Relaxed structures from a DFT study of one Cr atom on free-standing monolayer 1H-MoS2 with a 21.8° tilt boundary of pentagons and heptagons, with Mo-Mo bonds

They can include metastable forms and reference structures, such as a clean host or a free molecule. Learned potentials proposed many of the starting structures, and made any amorphous part.

A slab (CrMo40S80, net moment 2 μB), relaxed in r2SCAN+rVV10:
121
Lattice="16.932 0 0 0 20.971 0 0 0 17" pbc="T T F"
S 13.274 9.448 6.741
S 13.274 11.522 6.741
S 12.139 1.441 6.827
S 9.013 2.279 6.838
S 8.444 5.469 6.845
S 5.452 6.458 6.845
S 2.389 7.426 6.822
S 10.849 7.426 6.812
S 4.821 9.437 6.76
S 1.893 10.485 6.845
S 10.364 10.485 6.823
S 4.821 11.534 6.76
S 2.389 13.545 6.822
S 10.849 13.544 6.812
S 5.452 14.513 6.845
S 8.444 15.501 6.845
S 9.012 18.691 6.838
S 12.139 19.529 6.827
S 6.545 0 6.919
S 3.589 1.433 6.852
S 0.53 2.337 6.916
S 6.09 3.296 6.88
S 14.573 3.349 6.917
S 2.98 4.423 6.886
S 11.47 4.422 6.881
S 16.926 5.482 6.891
S 13.933 6.511 6.882
S 7.875 8.707 6.882
S 16.355 8.694 6.888
S 7.874 12.264 6.882
S 16.354 12.277 6.889
S 13.933 14.459 6.882
S 16.925 15.489 6.892
S 2.979 16.548 6.887
S 11.469 16.549 6.881
S 14.573 17.621 6.917
S 6.09 17.675 6.88
S 0.53 18.633 6.916
S 3.589 19.537 6.852
S 15.138 0 7.047
Mo 10.409 1.167 8.416
Mo 7.243 1.818 8.415
Mo 4.267 3.094 8.429
Mo 12.743 3.116 8.442
Mo 9.625 4.092 8.411
Mo 6.668 5.077 8.404
Mo 15.135 5.125 8.447
Mo 3.627 6.128 8.418
Mo 12.081 6.142 8.417
Mo 0.611 7.227 8.429
Mo 9.059 7.207 8.399
Mo 6.083 8.189 8.397
Mo 14.588 8.264 8.418
Mo 3.008 9.071 8.407
Mo 11.461 9.076 8.404
Mo 0.115 10.485 8.413
Mo 8.617 10.485 8.395
Mo 3.008 11.9 8.408
Mo 11.461 11.895 8.404
Mo 14.588 12.706 8.418
Mo 6.082 12.783 8.397
Mo 0.61 13.744 8.429
Mo 9.058 13.763 8.4
Mo 3.626 14.843 8.419
Mo 12.08 14.828 8.417
Mo 15.135 15.845 8.447
Mo 6.668 15.893 8.404
Mo 9.625 16.878 8.411
Mo 4.267 17.877 8.429
Mo 12.743 17.855 8.443
Mo 7.243 19.152 8.415
Mo 10.409 19.803 8.416
Mo 4.646 0 8.455
Mo 13.141 0 8.454
Mo 1.887 1.22 8.486
Mo 15.713 1.938 8.513
Mo 1.178 4.118 8.468
Mo 1.178 16.852 8.468
Mo 15.713 19.033 8.514
Mo 1.886 19.75 8.486
S 6.582 0 9.932
S 6.111 3.312 9.948
S 7.873 8.711 9.91
S 16.35 8.71 9.949
S 7.873 12.259 9.91
S 16.35 12.26 9.949
S 6.111 17.659 9.948
S 15.005 0 10.01
S 12.088 1.451 10.045
S 9.009 2.289 9.985
S 14.529 3.397 10.018
S 3.027 4.446 9.983
S 11.445 4.439 9.964
S 8.44 5.48 9.961
S 16.916 5.524 10.001
S 5.469 6.47 9.964
S 13.915 6.535 9.972
S 2.405 7.442 10.013
S 10.835 7.437 9.999
S 4.832 9.438 10.039
S 1.9 10.485 9.973
S 10.355 10.485 9.975
S 4.831 11.533 10.04
S 2.405 13.529 10.013
S 10.834 13.533 9.999
S 13.914 14.436 9.972
S 5.469 14.501 9.965
S 16.916 15.446 10.002
S 8.44 15.491 9.962
S 3.027 16.525 9.983
S 11.445 16.531 9.965
S 14.529 17.574 10.018
S 9.009 18.682 9.985
S 12.088 19.52 10.046
S 3.649 1.475 10.055
S 13.26 9.449 10.081
S 13.26 11.521 10.081
S 3.649 19.496 10.055
S 0.527 2.383 10.159
S 0.527 18.588 10.159
Cr 0.33 0 10.259

A slab (CrMo40S80, net moment 2 μB), relaxed in r2SCAN+rVV10:
121
Lattice="16.932 0 0 0 20.971 0 0 0 17" pbc="T T F"
S 3.611 1.439 6.844
S 4.821 9.436 6.818
S 13.275 9.449 6.8
S 4.823 11.532 6.818
S 13.276 11.522 6.8
S 3.612 19.531 6.844
S 6.543 0 6.946
S 12.153 1.438 6.866
S 9.021 2.276 6.877
S 0.507 2.391 6.918
S 6.102 3.301 6.909
S 14.571 3.371 6.946
S 2.98 4.437 6.921
S 11.472 4.425 6.925
S 8.448 5.471 6.89
S 16.927 5.499 6.944
S 5.454 6.462 6.893
S 13.934 6.522 6.935
S 2.387 7.434 6.879
S 10.85 7.43 6.865
S 7.875 8.709 6.937
S 1.894 10.485 6.908
S 10.366 10.486 6.88
S 7.878 12.264 6.936
S 2.389 13.536 6.879
S 10.851 13.542 6.865
S 13.935 14.449 6.935
S 5.455 14.507 6.894
S 8.449 15.5 6.89
S 16.928 15.471 6.944
S 2.981 16.533 6.921
S 11.472 16.546 6.925
S 14.571 17.6 6.946
S 6.103 17.67 6.91
S 0.507 18.579 6.918
S 9.022 18.695 6.877
S 12.153 19.533 6.866
S 16.356 8.7 6.951
S 16.357 12.271 6.951
S 15.159 0 7.09
Mo 7.243 1.815 8.446
Mo 4.267 3.098 8.442
Mo 6.671 5.075 8.445
Mo 6.671 15.896 8.445
Mo 4.267 17.872 8.442
Mo 7.243 19.155 8.446
Mo 4.623 0 8.46
Mo 13.166 0 8.49
Mo 10.42 1.167 8.456
Mo 1.856 1.278 8.482
Mo 12.752 3.117 8.479
Mo 1.178 4.121 8.505
Mo 9.627 4.087 8.453
Mo 15.135 5.133 8.496
Mo 3.628 6.13 8.466
Mo 12.081 6.143 8.467
Mo 0.612 7.231 8.489
Mo 9.061 7.206 8.451
Mo 6.085 8.186 8.451
Mo 14.589 8.269 8.478
Mo 3.011 9.072 8.469
Mo 11.462 9.076 8.461
Mo 0.117 10.485 8.478
Mo 8.619 10.487 8.451
Mo 3.012 11.898 8.469
Mo 11.462 11.896 8.461
Mo 14.59 12.702 8.478
Mo 6.087 12.782 8.451
Mo 0.613 13.739 8.49
Mo 9.062 13.766 8.451
Mo 3.628 14.84 8.466
Mo 12.082 14.828 8.467
Mo 15.136 15.838 8.496
Mo 1.179 16.849 8.505
Mo 9.628 16.884 8.453
Mo 12.753 17.854 8.48
Mo 1.856 19.692 8.482
Mo 10.42 19.805 8.456
Mo 15.701 1.966 8.555
Mo 15.701 19.005 8.555
Cr 0.39 0 9.837
S 6.556 0 9.953
S 9.009 2.279 10.021
S 6.104 3.302 9.977
S 3.03 4.436 10.018
S 11.448 4.432 10.007
S 8.441 5.471 10.006
S 5.472 6.461 10.012
S 13.913 6.536 10.025
S 7.875 8.709 9.963
S 16.351 8.71 10.013
S 1.905 10.485 10.036
S 10.355 10.486 10.033
S 7.878 12.264 9.964
S 16.351 12.261 10.013
S 13.914 14.435 10.026
S 5.473 14.508 10.012
S 8.442 15.5 10.006
S 3.031 16.535 10.018
S 11.449 16.539 10.007
S 6.104 17.668 9.977
S 9.009 18.693 10.021
S 15.057 0 10.056
S 12.106 1.447 10.08
S 3.62 1.479 10.053
S 14.521 3.41 10.065
S 16.921 5.516 10.054
S 2.41 7.437 10.071
S 10.834 7.433 10.053
S 4.837 9.436 10.097
S 13.259 9.449 10.142
S 4.839 11.532 10.097
S 13.259 11.521 10.142
S 2.411 13.533 10.071
S 10.836 13.539 10.053
S 16.922 15.454 10.054
S 14.521 17.56 10.065
S 3.62 19.492 10.054
S 12.106 19.524 10.08
S 0.498 2.342 10.2
S 0.498 18.628 10.2

A slab (CrMo40S80), relaxed in r2SCAN+rVV10:
121
Lattice="16.932 0 0 0 20.971 0 0 0 17" pbc="T T F"
S 4.805 9.436 6.849
S 13.264 9.45 6.815
S 4.804 11.535 6.849
S 13.264 11.521 6.815
S 14.963 0.001 6.932
S 3.817 1.443 6.867
S 12.043 1.453 6.906
S 9.014 2.341 6.931
S 14.46 3.436 6.876
S 16.921 5.423 6.934
S 8.443 5.507 6.949
S 5.442 6.476 6.937
S 13.915 6.536 6.947
S 2.379 7.414 6.889
S 10.837 7.443 6.901
S 1.88 10.485 6.915
S 10.354 10.486 6.919
S 10.838 13.527 6.902
S 2.38 13.557 6.89
S 13.916 14.435 6.948
S 5.442 14.495 6.937
S 8.443 15.464 6.95
S 16.921 15.548 6.934
S 14.462 17.535 6.878
S 9.014 18.63 6.931
S 3.817 19.526 6.868
S 12.044 19.517 6.907
S 6.75 0 7.048
S 0.514 2.064 6.975
S 6.138 3.365 6.974
S 2.999 4.389 6.951
S 11.432 4.451 6.954
S 7.859 8.719 6.984
S 16.352 8.682 6.951
S 7.859 12.252 6.984
S 16.352 12.288 6.952
S 11.433 16.52 6.954
S 2.999 16.582 6.952
S 6.138 17.605 6.975
S 0.514 18.909 6.977
Cr 16.865 0.002 8.313
Mo 4.832 0 8.533
Mo 13.072 0 8.492
Mo 2.206 1.18 8.513
Mo 10.335 1.176 8.525
Mo 7.305 1.909 8.529
Mo 15.479 2.039 8.47
Mo 4.327 3.12 8.516
Mo 12.702 3.126 8.498
Mo 1.175 4.028 8.486
Mo 9.62 4.119 8.514
Mo 6.674 5.127 8.51
Mo 15.108 5.112 8.484
Mo 3.602 6.112 8.49
Mo 12.072 6.156 8.497
Mo 0.595 7.184 8.478
Mo 9.059 7.233 8.502
Mo 6.06 8.2 8.496
Mo 14.587 8.271 8.484
Mo 2.982 9.065 8.483
Mo 11.464 9.081 8.493
Mo 0.103 10.485 8.479
Mo 8.61 10.485 8.497
Mo 2.982 11.906 8.483
Mo 11.464 11.89 8.494
Mo 14.587 12.7 8.484
Mo 6.06 12.77 8.496
Mo 9.06 13.738 8.502
Mo 0.596 13.786 8.478
Mo 12.073 14.815 8.497
Mo 3.603 14.858 8.491
Mo 6.675 15.844 8.511
Mo 15.109 15.858 8.485
Mo 1.175 16.942 8.488
Mo 9.62 16.852 8.514
Mo 12.703 17.845 8.499
Mo 4.328 17.851 8.517
Mo 15.481 18.933 8.472
Mo 7.306 19.062 8.529
Mo 2.206 19.79 8.515
Mo 10.336 19.794 8.525
S 15.089 0 9.92
S 6.752 0 10.018
S 0.511 2.176 9.975
S 2.977 4.408 10.041
S 16.924 5.431 10.029
S 13.927 6.537 10.029
S 7.855 8.724 10.012
S 16.357 8.682 10.008
S 1.875 10.485 10.046
S 7.855 12.246 10.012
S 16.357 12.288 10.008
S 13.927 14.434 10.03
S 16.925 15.538 10.029
S 2.977 16.562 10.042
S 0.512 18.791 9.977
S 12.081 1.453 10.108
S 9.022 2.354 10.119
S 6.132 3.378 10.065
S 14.479 3.426 10.096
S 11.448 4.456 10.053
S 8.444 5.519 10.069
S 5.428 6.487 10.061
S 2.369 7.419 10.076
S 10.845 7.448 10.094
S 4.793 9.437 10.132
S 10.359 10.485 10.071
S 4.793 11.534 10.132
S 10.845 13.522 10.094
S 2.369 13.551 10.076
S 5.429 14.484 10.061
S 8.444 15.452 10.069
S 11.448 16.515 10.053
S 14.48 17.545 10.097
S 6.133 17.592 10.065
S 9.023 18.617 10.119
S 12.082 19.518 10.108
S 3.793 1.451 10.184
S 13.273 9.45 10.161
S 13.274 11.52 10.161
S 3.794 19.52 10.185

A slab (CrMo40S80, net moment 2 μB), relaxed in r2SCAN+rVV10:
121
Lattice="16.932 0 0 0 20.971 0 0 0 17" pbc="T T F"
S 0.497 2.343 6.8
S 0.497 18.628 6.8
S 15.056 0 6.944
S 12.105 1.446 6.921
S 3.619 1.479 6.946
S 14.52 3.41 6.935
S 16.92 5.516 6.946
S 2.409 7.437 6.929
S 10.834 7.432 6.947
S 4.837 9.436 6.902
S 13.258 9.449 6.858
S 4.838 11.533 6.902
S 13.258 11.521 6.858
S 2.41 13.533 6.929
S 10.834 13.539 6.947
S 16.92 15.454 6.946
S 14.52 17.561 6.936
S 3.619 19.492 6.946
S 12.105 19.524 6.921
S 6.555 0 7.047
S 9.008 2.278 6.979
S 6.103 3.302 7.023
S 3.029 4.436 6.982
S 11.447 4.432 6.993
S 8.44 5.471 6.994
S 5.471 6.462 6.987
S 13.912 6.536 6.974
S 7.875 8.708 7.036
S 16.35 8.71 6.987
S 1.904 10.485 6.963
S 10.354 10.486 6.967
S 7.876 12.264 7.035
S 16.35 12.261 6.987
S 13.913 14.435 6.974
S 5.471 14.508 6.988
S 8.44 15.5 6.994
S 3.03 16.535 6.982
S 11.447 16.539 6.993
S 6.103 17.668 7.023
S 9.008 18.693 6.979
Cr 0.389 0 7.164
Mo 15.7 1.965 8.445
Mo 15.7 19.005 8.446
Mo 4.622 0 8.54
Mo 13.165 0 8.511
Mo 10.419 1.166 8.544
Mo 1.856 1.278 8.519
Mo 12.751 3.117 8.521
Mo 1.178 4.121 8.495
Mo 9.626 4.087 8.546
Mo 15.134 5.133 8.504
Mo 3.627 6.13 8.534
Mo 12.08 6.143 8.532
Mo 0.611 7.231 8.51
Mo 9.06 7.205 8.549
Mo 6.084 8.187 8.548
Mo 14.588 8.269 8.521
Mo 3.01 9.072 8.53
Mo 11.461 9.075 8.538
Mo 0.116 10.485 8.521
Mo 8.618 10.486 8.548
Mo 3.011 11.899 8.531
Mo 11.461 11.895 8.538
Mo 14.588 12.702 8.521
Mo 6.085 12.783 8.548
Mo 0.611 13.739 8.51
Mo 9.06 13.766 8.549
Mo 3.627 14.84 8.534
Mo 12.081 14.828 8.533
Mo 15.135 15.838 8.504
Mo 1.178 16.849 8.495
Mo 9.626 16.884 8.547
Mo 12.751 17.854 8.521
Mo 1.856 19.692 8.519
Mo 10.419 19.805 8.544
Mo 7.242 1.815 8.554
Mo 4.266 3.098 8.558
Mo 6.67 5.075 8.554
Mo 6.67 15.896 8.555
Mo 4.266 17.872 8.558
Mo 7.242 19.155 8.554
S 15.159 0 9.911
S 16.355 8.7 10.049
S 16.355 12.271 10.049
S 6.542 0 10.054
S 12.152 1.438 10.134
S 9.02 2.276 10.123
S 0.506 2.391 10.082
S 6.101 3.301 10.09
S 14.57 3.371 10.054
S 2.979 4.438 10.079
S 11.471 4.425 10.075
S 8.448 5.471 10.109
S 16.927 5.5 10.056
S 5.453 6.462 10.106
S 13.933 6.522 10.065
S 2.387 7.435 10.12
S 10.849 7.429 10.134
S 7.875 8.709 10.063
S 1.893 10.485 10.091
S 10.365 10.485 10.119
S 7.876 12.263 10.063
S 2.387 13.535 10.12
S 10.85 13.541 10.134
S 13.933 14.448 10.065
S 5.454 14.507 10.106
S 8.448 15.5 10.109
S 16.927 15.471 10.056
S 2.979 16.533 10.079
S 11.471 16.546 10.075
S 14.57 17.6 10.054
S 6.101 17.67 10.091
S 0.507 18.579 10.083
S 9.02 18.695 10.123
S 12.152 19.533 10.134
S 3.611 1.439 10.156
S 4.82 9.436 10.181
S 13.274 9.449 10.2
S 4.821 11.533 10.181
S 13.274 11.522 10.2
S 3.611 19.531 10.156
